Relaxed structures: In0.4375Ga0.5625As0.5Sb0.5/In0.25Al0.75As0.1875Sb0.8125 on InAs(001)

Each layer is strained to the substrate's lattice, and an alloy is one quasirandom cell.

A superlattice of the two layers (Al17As16Ga13In18Sb32), relaxed in r2SCAN:
96
Lattice="8.6069 0 0 0 8.6069 0 0 0 36.8128" pbc="T T T"
Ga 4.206 4.341 0.699
Ga 0.114 4.351 0.708
Ga 4.311 8.596 0.758
In 8.584 8.585 0.817
As 2.184 4.354 2.097
As 6.313 0.046 2.222
Sb 6.436 4.273 2.155
As 2.281 8.579 2.15
Ga 6.368 2.063 3.628
In 2.223 2.174 3.582
In 2.285 6.455 3.703
In 6.319 6.551 3.813
Sb 8.519 2.094 5.113
Sb 0.035 6.498 5.306
Sb 4.378 2.15 5.351
As 4.265 6.498 5.454
Ga 4.332 4.409 6.773
In 8.552 4.233 6.859
Ga 4.25 8.545 6.888
In 0.094 0.064 6.996
As 2.302 0.067 8.412
Sb 2.271 4.221 8.365
Sb 6.313 4.338 8.49
Sb 6.352 8.574 8.508
Ga 2.333 2.057 9.855
Ga 6.288 2.157 9.957
In 2.199 6.526 9.959
Ga 6.408 6.446 10.073
Sb 0.032 2.204 11.231
As 4.276 2.116 11.393
As 8.53 6.399 11.372
As 4.38 6.486 11.492
Ga 4.243 4.277 12.692
Ga 4.322 0.025 12.814
Ga 0.063 4.365 12.756
In 8.563 8.553 12.883
As 2.189 4.33 14.054
Sb 6.415 4.212 14.21
As 2.271 8.582 14.182
As 6.313 0.08 14.303
In 2.189 2.189 15.597
In 2.291 6.417 15.673
Ga 6.379 2.061 15.758
In 6.288 6.526 15.8
Sb 8.546 2.184 17.24
Sb 0.025 6.393 17.265
Sb 4.321 2.134 17.394
As 4.245 6.465 17.448
Al 8.571 4.295 18.822
Al 4.312 4.407 18.807
Al 4.186 8.492 18.875
In 0.114 8.587 18.927
Sb 2.142 4.369 20.325
Sb 6.443 4.384 20.395
As 2.266 8.507 20.431
Sb 6.36 8.519 20.394
In 2.18 2.078 21.925
Al 2.165 6.523 21.893
In 6.446 2.13 22.045
Al 6.458 6.473 22.015
Sb 0.037 6.491 23.508
Sb 4.281 6.473 23.51
Sb 0.05 2.109 23.727
Sb 4.267 2.112 23.731
Al 0.001 4.369 25.114
Al 4.308 4.35 25.083
Al 0.104 8.525 25.226
Al 4.211 8.533 25.196
Sb 2.18 4.425 26.604
As 2.176 8.469 26.609
Sb 6.428 4.339 26.675
Sb 6.442 8.568 26.671
In 2.174 2.061 28.079
Al 6.43 2.138 28.186
Al 2.266 6.551 28.167
Al 6.327 6.471 28.274
Sb 0.027 6.418 29.596
Sb 8.557 2.192 29.739
As 4.262 6.512 29.68
Sb 4.349 2.11 29.813
Al 4.279 4.458 31.098
Al 0.021 4.362 31.224
Al 4.233 8.461 31.262
In 0.069 8.548 31.361
Sb 2.193 4.418 32.721
Sb 6.417 4.445 32.68
As 2.28 8.481 32.787
Sb 6.346 8.502 32.869
In 2.219 2.068 34.251
Al 2.202 6.55 34.317
In 6.418 2.229 34.367
Al 6.437 6.411 34.442
Sb 0.045 6.415 35.879
Sb 0.053 2.22 35.99
Sb 4.286 6.477 35.976
Sb 4.274 2.153 36.093
